Relaxed structures from a DFT study of Sb on Ga's site at the intrinsic stacking fault on (111) in GaN (F-43m)

They can include metastable forms and reference structures, such as a clean host or a free molecule. Learned potentials proposed many of the starting structures, and made any amorphous part.

A guest at one site (Ga95N96Sb), relaxed in r2SCAN:
192
Lattice="9.543 -5.5097 0 0 11.0193 0 0 0 20.7713" pbc="T T T"
Ga 9.536 -5.506 0.01
Ga 4.77 -2.754 0.004
Ga 7.946 -2.749 0.008
Ga 3.175 0.001 0.007
Ga 9.536 0.016 0.01
Ga 1.581 2.76 0.009
Ga 4.755 2.753 0.01
Ga 7.944 2.761 0.009
Ga 6.354 5.512 0.008
Ga 1.587 8.269 0.007
N 6.36 0.002 1.945
N 3.178 5.51 1.945
N 9.541 -5.509 1.956
N 4.773 -2.756 1.951
N 7.95 -2.753 1.955
N 3.181 -0.001 1.954
N 9.541 0.006 1.955
N 1.588 2.755 1.955
N 4.765 2.753 1.955
N 7.951 2.757 1.955
N 6.36 5.511 1.955
N 1.591 8.265 1.954
Ga 6.362 -3.673 2.601
Ga 9.541 -3.672 2.599
Ga 1.59 -0.918 2.597
Ga 4.773 -0.919 2.594
Ga 7.95 -0.916 2.592
Ga 3.177 1.835 2.599
Ga 6.36 1.838 2.593
Ga 1.589 4.593 2.593
Ga 4.769 4.592 2.592
Ga 7.951 4.593 2.599
Ga 3.182 7.345 2.594
Ga 0 7.35 2.599
N 6.367 -3.676 4.549
N 1.596 -0.921 4.544
N 4.78 -0.92 4.541
N 7.953 -0.921 4.538
N 0.003 1.834 4.546
N 3.185 1.833 4.545
N 6.367 1.837 4.539
N 1.593 4.587 4.539
N 4.774 4.592 4.538
N 7.957 4.59 4.546
N 0.005 7.344 4.545
N 3.187 7.34 4.541
Ga 7.958 -4.594 5.194
Ga 3.19 -1.842 5.179
Ga 6.368 -1.84 5.191
Ga 1.595 0.915 5.188
Ga 4.78 0.917 5.184
Ga 7.957 0.913 5.182
Ga 0 3.673 5.183
Ga 3.188 3.672 5.182
Ga 6.362 3.674 5.183
Ga 1.596 6.422 5.184
Ga 4.777 6.424 5.191
Ga 0.005 9.18 5.188
N 7.965 -4.599 7.144
N 3.198 -1.846 7.122
N 6.374 -1.845 7.14
N 1.603 0.916 7.136
N 4.789 0.915 7.129
N 7.96 0.905 7.125
N 0 3.673 7.128
N 3.196 3.674 7.125
N 6.362 3.673 7.128
N 1.602 6.415 7.129
N 4.786 6.422 7.14
N 0.008 9.173 7.136
Ga 4.784 -2.762 7.785
Ga 7.965 -2.762 7.79
Ga 0.015 -0.009 7.78
Ga 3.203 -0.01 7.762
Ga 6.373 -0.009 7.785
Ga 4.778 2.749 7.783
Ga 7.945 2.74 7.756
Ga 1.6 2.768 7.756
Ga 0.009 5.507 7.783
Ga 3.195 5.505 7.785
Ga 6.375 5.503 7.79
Ga 1.611 8.251 7.762
N 4.789 -2.765 9.732
N 7.973 -2.774 9.745
N 0.037 -0.021 9.738
N 3.215 -0.016 9.7
N 6.375 -0.02 9.731
N 4.777 2.745 9.731
N 7.927 2.727 9.687
N 1.602 2.791 9.687
N 0.012 5.51 9.731
N 3.205 5.508 9.731
N 6.389 5.502 9.745
N 1.621 8.243 9.7
Ga 1.648 0.955 10.291
Ga 9.54 3.606 10.291
Ga 7.991 -4.613 10.376
Ga 6.377 -1.853 10.383
Ga 3.193 -1.843 10.365
Ga 4.789 0.906 10.379
Ga 7.958 0.906 10.379
Ga 0.015 3.675 10.375
Ga 3.195 3.675 10.379
Ga 6.369 3.659 10.375
Ga 1.61 6.419 10.379
Ga 4.793 6.423 10.383
N 1.79 1.111 12.186
N 9.476 3.405 12.186
N 6.38 -1.875 12.333
N 3.185 -1.839 12.316
N 4.809 0.905 12.329
N 7.935 0.855 12.328
N 0.011 3.68 12.326
N 3.227 3.72 12.328
N 6.362 3.66 12.326
N 1.621 6.402 12.329
N 4.813 6.432 12.333
N 8.023 -4.632 12.36
Ga 4.777 -2.758 12.977
Ga 7.983 -2.753 12.995
Ga 3.21 0.009 12.966
Ga 6.365 -0.041 12.984
Ga 4.772 2.745 12.974
Ga 7.899 2.674 12.972
Ga 1.634 2.841 12.972
Ga 0.009 5.515 12.973
Ga 3.218 5.528 12.984
Ga 6.376 5.483 12.995
Ga 1.598 8.235 12.966
Sb 0.222 -0.128 13.067
N 4.758 -2.747 14.928
N 7.938 -2.733 14.939
N 3.164 0.011 14.929
N 6.346 0.002 14.934
N 9.531 0.013 14.927
N 1.573 2.769 14.931
N 4.755 2.759 14.927
N 7.931 2.763 14.931
N 3.171 5.523 14.934
N 6.336 5.512 14.939
N 1.573 8.274 14.929
N 9.447 -5.455 15.218
Ga 6.349 -3.666 15.58
Ga 1.576 -0.91 15.615
Ga 4.754 -0.912 15.582
Ga 7.939 -0.897 15.584
Ga 3.164 1.844 15.58
Ga 6.339 1.837 15.583
Ga 9.528 1.848 15.58
Ga 1.578 4.611 15.583
Ga 4.746 4.592 15.584
Ga 3.167 7.358 15.583
Ga 9.516 -3.603 15.663
Ga 7.878 4.58 15.663
N 6.355 -3.669 17.529
N 4.761 -0.916 17.531
N 7.943 -0.903 17.534
N 3.164 1.842 17.53
N 6.342 1.84 17.532
N 9.53 1.848 17.53
N 1.578 4.607 17.532
N 4.754 4.592 17.534
N 3.174 7.354 17.531
N 9.533 -3.631 17.598
N 1.589 -0.917 17.562
N 7.911 4.579 17.598
Ga 7.943 -4.586 18.194
Ga 3.177 -1.834 18.192
Ga 6.355 -1.831 18.176
Ga 9.533 -1.802 18.21
Ga 1.578 0.926 18.194
Ga 4.754 0.919 18.177
Ga 7.939 0.932 18.179
Ga 3.162 3.678 18.179
Ga 6.327 3.665 18.21
Ga 9.53 3.68 18.194
Ga 1.581 6.443 18.177
Ga 4.763 6.431 18.176
N 7.944 -4.586 20.141
N 3.18 -1.836 20.137
N 6.358 -1.833 20.125
N 1.585 0.922 20.14
N 4.761 0.92 20.126
N 7.944 0.927 20.127
N 3.169 3.676 20.127
N 9.537 3.676 20.14
N 1.584 6.436 20.126
N 4.766 6.43 20.125
N 9.535 -1.819 20.151
N 6.343 3.671 20.151
Ga 6.355 0.004 20.769
Ga 3.174 5.513 20.769

A guest at one site (Ga95N96Sb), relaxed in r2SCAN:
192
Lattice="9.543 -5.5097 0 0 11.0193 0 0 0 20.7713" pbc="T T T"
N 7.93 -2.741 1.913
N 3.185 -0.002 1.916
N 6.358 0.005 1.945
N 9.541 -0.006 1.945
N 1.591 2.76 1.916
N 4.794 2.768 1.913
N 7.959 2.757 1.945
N 3.183 5.504 1.945
N 6.367 5.515 1.945
N 9.54 5.508 1.916
N 1.591 8.239 1.913
N 4.765 8.267 1.945
Ga 9.524 -3.661 2.504
Ga 3.201 1.848 2.504
Ga 1.591 10.079 2.504
Ga 6.357 -3.668 2.587
Ga 4.77 -0.916 2.586
Ga 7.946 -0.916 2.587
Ga 6.367 1.842 2.587
Ga 1.591 4.59 2.586
Ga 4.778 4.594 2.587
Ga 7.955 4.593 2.586
Ga 0.002 7.34 2.587
Ga 3.18 7.34 2.587
N 9.469 -3.63 4.44
N 3.256 1.88 4.44
N 1.591 10.016 4.44
N 6.353 -3.666 4.54
N 4.769 -0.916 4.54
N 7.943 -0.912 4.54
N 6.372 1.843 4.54
N 1.591 4.589 4.54
N 4.782 4.597 4.54
N 7.956 4.594 4.54
N 0.001 7.335 4.54
N 3.181 7.335 4.54
Ga 6.361 -1.835 5.201
Ga 9.531 -1.805 5.197
Ga 4.804 0.914 5.196
Ga 7.953 0.919 5.196
Ga 9.523 3.648 5.197
Ga 3.193 3.704 5.196
Ga 6.363 3.674 5.201
Ga 1.591 6.427 5.201
Ga 4.772 6.429 5.196
Ga 7.92 6.424 5.197
Ga 3.202 9.158 5.197
Sb 1.591 0.919 5.299
N 7.959 -4.593 7.143
N 3.179 -1.829 7.143
N 6.365 -1.837 7.147
N 4.765 0.917 7.143
N 7.953 0.919 7.141
N 0.005 3.669 7.143
N 3.176 3.669 7.143
N 6.36 3.672 7.147
N 1.591 6.431 7.147
N 4.772 6.429 7.141
N 0.002 9.19 7.143
Ga 7.958 -2.757 7.812
Ga 6.365 0.001 7.805
Ga 9.541 0.003 7.805
Ga 4.766 2.752 7.812
Ga 7.952 2.753 7.805
Ga 3.183 5.513 7.805
Ga 6.359 5.511 7.805
Ga 1.591 8.271 7.812
Ga 4.773 8.262 7.805
Ga 3.224 -0.024 7.913
N 1.591 0.919 7.916
Ga 1.591 2.805 7.913
Ga 9.5 5.485 7.913
N 6.377 -0.001 9.747
N 9.537 0.014 9.747
N 7.943 2.744 9.747
N 3.187 5.524 9.747
N 6.347 5.508 9.747
N 4.781 8.253 9.747
N 7.955 -2.756 9.756
N 3.275 -0.053 9.849
N 4.769 2.754 9.756
N 1.591 2.863 9.849
N 9.45 5.456 9.849
N 1.591 8.268 9.756
Ga 1.591 0.919 10.22
Ga 6.361 -1.835 10.398
Ga 9.526 -1.81 10.437
Ga 4.803 0.921 10.437
Ga 7.953 0.919 10.4
Ga 9.529 3.645 10.437
Ga 3.198 3.7 10.437
Ga 6.363 3.674 10.398
Ga 1.591 6.427 10.398
Ga 4.772 6.428 10.4
Ga 7.921 6.43 10.437
Ga 3.195 9.155 10.437
N 6.356 -1.833 12.346
N 1.591 0.919 12.277
N 7.953 0.919 12.347
N 6.368 3.677 12.346
N 1.591 6.422 12.346
N 4.772 6.428 12.347
N 7.938 -4.581 12.373
N 9.527 -1.828 12.373
N 4.787 0.929 12.373
N 3.197 3.681 12.373
N 0.002 9.165 12.373
N 3.18 9.165 12.373
Ga 7.943 -2.749 13.004
Ga 0.017 0.01 12.952
Ga 3.165 0.01 12.952
Ga 6.366 0.001 12.998
Ga 9.541 0.003 12.998
Ga 1.591 2.737 12.952
Ga 4.781 2.761 13.004
Ga 7.951 2.752 12.998
Ga 3.183 5.513 12.998
Ga 6.359 5.51 12.998
Ga 1.591 8.254 13.004
Ga 4.773 8.262 12.998
N 4.773 -2.756 14.944
N 7.948 -2.752 14.949
N 0.003 0.002 14.917
N 3.178 0.002 14.917
N 6.365 0 14.944
N 1.591 2.752 14.917
N 4.776 2.758 14.949
N 7.951 2.753 14.944
N -0.001 5.512 14.944
N 3.182 5.512 14.944
N 6.36 5.51 14.944
N 1.591 8.26 14.949
Ga 6.361 -3.673 15.585
Ga 1.591 -0.914 15.565
Ga 4.765 -0.914 15.568
Ga 7.952 -0.916 15.585
Ga 0.003 1.835 15.565
Ga 3.178 1.835 15.565
Ga 6.363 1.837 15.585
Ga 1.591 4.584 15.568
Ga 4.772 4.593 15.585
Ga 7.959 4.596 15.568
Ga -0.001 7.346 15.585
Ga 3.182 7.346 15.585
N 6.359 -3.671 17.533
N 1.591 -0.918 17.518
N 4.767 -0.915 17.519
N 7.95 -0.916 17.533
N 0 1.837 17.518
N 3.181 1.837 17.518
N 6.365 1.839 17.533
N 1.591 4.586 17.519
N 4.774 4.594 17.533
N 7.958 4.595 17.519
N 0 7.343 17.533
N 3.182 7.343 17.533
Ga 7.953 -4.589 18.16
Ga 3.18 -1.837 18.16
Ga 6.355 -1.832 18.164
Ga 9.542 -1.837 18.16
Ga 1.591 0.919 18.154
Ga 4.771 0.921 18.16
Ga 7.953 0.919 18.176
Ga 3.183 3.673 18.16
Ga 6.37 3.678 18.164
Ga 1.591 6.42 18.164
Ga 4.772 6.429 18.176
Ga 0.002 9.183 18.16
N 7.95 -4.587 20.11
N 6.35 -1.829 20.113
N 9.539 -1.836 20.11
N 1.591 0.919 20.106
N 4.774 0.923 20.11
N 7.953 0.919 20.127
N 3.186 3.674 20.11
N 6.375 3.681 20.113
N 1.591 6.414 20.113
N 4.772 6.429 20.127
N 0.002 9.179 20.11
N 3.179 9.179 20.11
Ga 7.94 -2.747 20.74
Ga 3.185 -0.001 20.736
Ga 1.591 2.759 20.736
Ga 4.785 2.763 20.739
Ga 9.54 5.508 20.736
Ga 1.591 8.25 20.74
Ga 4.767 -2.753 20.763
Ga 6.359 0.004 20.763
Ga 9.542 -0.004 20.763
Ga 7.957 2.757 20.763
Ga 3.183 5.506 20.763
Ga 6.365 5.514 20.763

A guest at one site (Ga95N96Sb), relaxed in r2SCAN:
192
Lattice="9.543 -5.5097 0 0 11.0193 0 0 0 20.7713" pbc="T T T"
Ga 7.966 -2.764 0.003
Ga 6.373 -0.006 0.001
Ga 4.781 8.256 0.001
N 3.187 -0.005 1.935
N 7.976 2.749 1.944
N 1.601 2.753 1.923
N 4.83 2.767 1.892
N 0.008 5.492 1.942
N 3.196 5.491 1.944
N 6.381 5.51 1.942
N 1.608 8.206 1.892
N 0.006 11.009 1.923
N 4.787 -2.764 1.952
N 7.982 -2.773 1.961
N 6.377 -0.01 1.952
Ga 3.229 1.87 2.499
Ga 1.585 10.041 2.499
Ga 6.382 -3.68 2.599
Ga 4.78 -0.925 2.592
Ga 7.967 -0.934 2.599
Ga 0.038 1.813 2.584
Ga 6.385 1.831 2.59
Ga 1.602 4.583 2.59
Ga 4.795 4.586 2.588
Ga 7.964 4.584 2.59
Ga 0.015 7.327 2.588
Ga 3.196 7.327 2.59
N 3.344 2.025 4.397
N 1.508 9.865 4.397
N 4.774 -0.921 4.54
N 6.388 1.829 4.543
N 9.525 1.777 4.54
N 1.592 4.6 4.543
N 4.813 4.635 4.54
N 7.945 4.584 4.543
N 3.2 7.326 4.543
N 6.401 -3.669 4.551
N 7.968 -0.956 4.551
N 0.083 1.788 4.577
Ga 6.366 -1.84 5.199
Ga 4.788 0.929 5.186
Ga 7.95 0.881 5.197
Ga 9.482 3.597 5.183
Ga 0.027 3.67 5.215
Ga 6.359 3.668 5.196
Ga 3.215 3.762 5.183
Ga 1.593 6.432 5.196
Ga 4.802 6.447 5.197
Ga 7.968 6.405 5.215
Ga 3.179 9.161 5.186
Sb 1.827 0.78 5.298
N 4.754 0.935 7.149
N 7.932 0.923 7.147
N 3.16 3.687 7.143
N 6.343 3.681 7.147
N 9.519 3.683 7.143
N 1.573 6.439 7.147
N 4.756 6.442 7.147
N 3.156 9.188 7.149
N 6.345 -1.828 7.15
N 9.522 -1.816 7.158
N 7.923 6.434 7.158
N 1.487 0.977 7.449
Ga 4.752 -2.743 7.802
Ga 7.935 -2.746 7.807
Ga 3.164 0.009 7.825
Ga 6.341 0.01 7.802
Ga 9.521 0.02 7.802
Ga 4.751 2.767 7.803
Ga 7.929 2.756 7.8
Ga 3.167 5.528 7.8
Ga 6.332 5.516 7.802
Ga 1.569 8.274 7.803
Ga 1.559 2.83 7.881
Ga 9.461 5.497 7.881
N 4.757 -2.746 9.749
N 6.346 0.007 9.749
N 9.525 0.012 9.75
N 7.933 2.758 9.747
N 3.168 5.523 9.747
N 6.341 5.517 9.75
N 7.939 -2.748 9.755
N 3.176 0.002 9.771
N 1.578 2.8 9.813
N 4.754 2.765 9.751
N 9.497 5.496 9.813
N 1.572 8.273 9.751
Ga 6.346 -1.828 10.396
Ga 9.518 -1.816 10.42
Ga 1.569 0.929 10.38
Ga 4.759 0.928 10.402
Ga 7.934 0.925 10.396
Ga 3.178 3.695 10.42
Ga 6.347 3.68 10.396
Ga 9.521 3.663 10.42
Ga 1.576 6.436 10.396
Ga 4.755 6.439 10.396
Ga 7.921 6.438 10.42
Ga 3.166 9.187 10.402
N 6.35 -1.831 12.343
N 1.58 0.923 12.337
N 4.764 0.925 12.347
N 7.941 0.923 12.342
N 6.354 3.679 12.343
N 1.581 6.43 12.343
N 4.761 6.434 12.342
N 3.17 9.184 12.347
N 7.935 -4.582 12.36
N 9.526 -1.828 12.36
N 3.179 3.682 12.36
N 9.533 3.669 12.36
Ga 9.535 -5.505 12.981
Ga 7.938 -2.748 12.998
Ga 3.169 0.005 12.98
Ga 6.352 0.004 12.987
Ga 9.532 0.008 12.991
Ga 1.581 2.758 12.981
Ga 4.767 2.76 12.993
Ga 7.941 2.756 12.992
Ga 3.173 5.517 12.992
Ga 6.349 5.514 12.991
Ga 1.583 8.265 12.993
Ga 4.762 8.269 12.987
N 9.542 -5.508 14.93
N 7.947 -2.753 14.943
N 3.179 0 14.93
N 6.359 0.001 14.935
N 9.538 0.002 14.937
N 1.588 2.754 14.93
N 4.771 2.755 14.938
N 7.948 2.755 14.937
N 3.178 5.512 14.937
N 6.357 5.511 14.937
N 1.588 8.263 14.938
N 4.768 8.264 14.935
Ga 9.541 -3.673 15.576
Ga 1.589 -0.918 15.575
Ga 4.77 -0.918 15.577
Ga 7.949 -0.917 15.583
Ga 3.179 1.835 15.575
Ga 6.36 1.836 15.581
Ga 9.54 1.837 15.581
Ga 1.587 4.589 15.574
Ga 4.768 4.592 15.581
Ga 7.952 4.594 15.574
Ga 3.18 7.346 15.581
Ga 6.358 7.347 15.583
N 1.597 -0.922 17.523
N 4.778 -0.923 17.525
N 7.954 -0.92 17.531
N 0.004 1.833 17.524
N 3.186 1.831 17.523
N 6.367 1.834 17.527
N 1.593 4.582 17.519
N 4.776 4.589 17.527
N 7.961 4.593 17.519
N 0.003 7.342 17.527
N 3.185 7.341 17.527
N 6.363 7.344 17.531
Ga 7.956 -4.592 18.168
Ga 3.188 -1.841 18.167
Ga 6.366 -1.84 18.179
Ga 1.596 0.914 18.164
Ga 4.778 0.913 18.167
Ga 7.957 0.916 18.176
Ga 0.002 3.669 18.168
Ga 3.185 3.668 18.164
Ga 6.373 3.674 18.161
Ga 1.594 6.416 18.161
Ga 4.775 6.424 18.176
Ga 0.005 9.18 18.164
N 7.96 -4.593 20.114
N 6.374 -1.844 20.131
N 1.601 0.911 20.112
N 4.785 0.91 20.114
N 7.962 0.913 20.124
N 0.004 3.666 20.114
N 3.194 3.663 20.111
N 6.389 3.677 20.104
N 1.599 6.401 20.104
N 4.779 6.421 20.124
N 0.014 9.175 20.111
N 3.194 9.173 20.114
Ga 1.597 2.751 20.747
Ga 4.802 2.757 20.732
Ga 1.603 8.235 20.732
Ga 0.006 11.014 20.747
Ga 3.194 -0.008 20.752
Ga 7.968 2.751 20.765
Ga 0.008 5.499 20.765
Ga 3.191 5.496 20.765
Ga 6.374 5.507 20.765

A guest at one site (Ga95N96Sb), relaxed in r2SCAN:
192
Lattice="9.543 -5.5097 0 0 11.0193 0 0 0 20.7713" pbc="T T T"
Ga 4.77 -2.753 -0.001
Ga 3.185 -0.001 0.002
Ga 6.36 0.002 -0.001
Ga 1.592 2.757 0.002
Ga 7.958 2.757 -0.001
Ga 0.002 5.505 -0.001
Ga 3.183 5.505 -0.001
Ga 6.367 5.511 -0.001
Ga 0 11.018 0.002
N 4.766 -2.753 1.948
N 7.938 -2.746 1.932
N 6.358 0.005 1.948
N 4.79 2.764 1.932
N 7.962 2.757 1.949
N 0 5.502 1.948
N 3.184 5.502 1.949
N 6.37 5.514 1.949
N 1.592 8.245 1.932
N 3.189 -0.004 1.954
N 1.592 2.762 1.954
N 9.539 5.506 1.954
Ga 6.356 -3.668 2.594
Ga 9.524 -3.661 2.591
Ga 4.774 -0.919 2.601
Ga 7.946 -0.914 2.594
Ga 3.204 1.848 2.59
Ga 6.372 1.841 2.594
Ga 1.592 4.592 2.601
Ga 4.782 4.596 2.594
Ga 7.954 4.591 2.601
Ga 0.002 7.336 2.594
Ga 3.183 7.336 2.594
Ga 1.592 10.077 2.591
N 7.913 -0.882 4.542
N 9.534 1.782 4.542
N 6.416 1.854 4.542
N 4.815 4.628 4.542
N 3.194 7.292 4.542
N 6.311 7.363 4.542
N 9.294 -3.528 4.56
N 4.764 -0.913 4.56
N 3.434 1.981 4.56
N 1.592 4.581 4.56
N 7.963 4.596 4.56
N 1.593 9.811 4.56
Sb 1.592 0.918 4.886
Ga 6.36 -1.835 5.196
Ga 9.493 -1.755 5.218
Ga 4.869 0.922 5.218
Ga 7.954 0.918 5.203
Ga 9.501 3.587 5.218
Ga 6.368 3.675 5.196
Ga 3.235 3.754 5.218
Ga 1.592 6.423 5.196
Ga 4.773 6.427 5.203
Ga 7.858 6.432 5.218
Ga 3.227 9.097 5.218
N 1.592 0.918 7.043
N 6.366 -1.838 7.15
N 9.539 -1.82 7.161
N 4.791 0.915 7.161
N 7.954 0.918 7.158
N 3.189 3.69 7.161
N 6.361 3.671 7.15
N 9.533 3.659 7.161
N 1.592 6.43 7.15
N 4.773 6.428 7.158
N 7.936 6.424 7.161
N 3.195 9.169 7.161
Ga 4.786 -2.76 7.813
Ga 7.953 -2.755 7.799
Ga 3.196 -0.008 7.766
Ga 6.374 -0.008 7.813
Ga 7.942 2.749 7.813
Ga 1.592 2.77 7.766
Ga 4.774 2.755 7.799
Ga 0.003 5.523 7.813
Ga 3.181 5.522 7.813
Ga 6.353 5.501 7.813
Ga 9.531 5.502 7.766
Ga 1.592 8.263 7.799
N 7.955 -2.756 9.745
N 0.007 0.003 9.717
N 3.177 0.003 9.717
N 1.592 2.748 9.717
N 4.773 2.754 9.745
N 1.592 8.265 9.745
N 4.777 -2.756 9.755
N 6.366 -0.003 9.755
N 7.951 2.754 9.755
N 0.003 5.513 9.755
N 3.181 5.513 9.755
N 6.361 5.506 9.755
Ga 7.958 -4.593 10.384
Ga 3.182 -1.833 10.384
Ga 6.367 -1.839 10.4
Ga 1.592 0.918 10.379
Ga 4.77 0.917 10.384
Ga 7.954 0.918 10.402
Ga 0.004 3.67 10.384
Ga 3.18 3.67 10.384
Ga 6.36 3.671 10.4
Ga 1.592 6.431 10.4
Ga 4.773 6.428 10.402
Ga 0.002 9.186 10.384
N 7.957 -4.593 12.332
N 3.183 -1.834 12.332
N 6.365 -1.838 12.343
N 1.592 0.918 12.326
N 4.771 0.916 12.332
N 7.954 0.918 12.344
N 0.004 3.671 12.332
N 3.18 3.671 12.332
N 6.362 3.672 12.343
N 1.592 6.429 12.343
N 4.773 6.427 12.344
N 0.002 9.185 12.332
Ga 4.772 -2.754 12.984
Ga 7.957 -2.757 12.982
Ga 0.003 0 12.98
Ga 3.181 0 12.98
Ga 6.362 0 12.984
Ga 1.592 2.753 12.98
Ga 4.771 2.753 12.982
Ga 7.955 2.756 12.984
Ga 0.002 5.508 12.984
Ga 3.182 5.508 12.984
Ga 6.366 5.51 12.984
Ga 1.592 8.267 12.982
N 4.772 -2.755 14.931
N 7.955 -2.756 14.93
N 0.003 0 14.927
N 3.182 0 14.927
N 6.363 0 14.931
N 1.592 2.753 14.927
N 4.772 2.754 14.93
N 7.956 2.755 14.931
N 0.002 5.508 14.931
N 3.183 5.508 14.931
N 6.365 5.51 14.931
N 1.592 8.265 14.93
Ga 6.363 -3.673 15.578
Ga 1.592 -0.918 15.578
Ga 4.772 -0.918 15.577
Ga 7.954 -0.919 15.578
Ga 0.003 1.836 15.578
Ga 3.182 1.836 15.578
Ga 6.364 1.837 15.578
Ga 1.592 4.589 15.577
Ga 4.774 4.591 15.578
Ga 7.956 4.592 15.577
Ga 0.002 7.345 15.578
Ga 3.182 7.345 15.578
N 6.363 -3.673 17.526
N 1.592 -0.917 17.525
N 4.771 -0.918 17.523
N 7.954 -0.918 17.526
N 0.003 1.836 17.525
N 3.182 1.836 17.525
N 6.364 1.837 17.526
N 1.592 4.589 17.523
N 4.774 4.591 17.526
N 7.956 4.592 17.523
N 0.002 7.345 17.526
N 3.183 7.345 17.526
Ga 7.955 -4.591 18.172
Ga 3.182 -1.837 18.172
Ga 6.361 -1.835 18.172
Ga 1.592 0.918 18.178
Ga 4.773 0.918 18.172
Ga 7.954 0.918 18.176
Ga 0.002 3.672 18.172
Ga 3.183 3.672 18.172
Ga 6.367 3.674 18.172
Ga 1.592 6.425 18.172
Ga 4.773 6.428 18.176
Ga 0.002 9.183 18.173
N 7.955 -4.59 20.12
N 3.181 -1.837 20.12
N 6.358 -1.833 20.118
N 1.592 0.918 20.128
N 4.772 0.92 20.12
N 7.954 0.918 20.125
N 0.001 3.671 20.12
N 3.184 3.671 20.12
N 6.37 3.676 20.118
N 1.592 6.42 20.118
N 4.773 6.428 20.125
N 0.004 9.182 20.12
Ga 7.948 -2.751 20.761
Ga 4.78 2.758 20.761
Ga 1.592 8.257 20.761
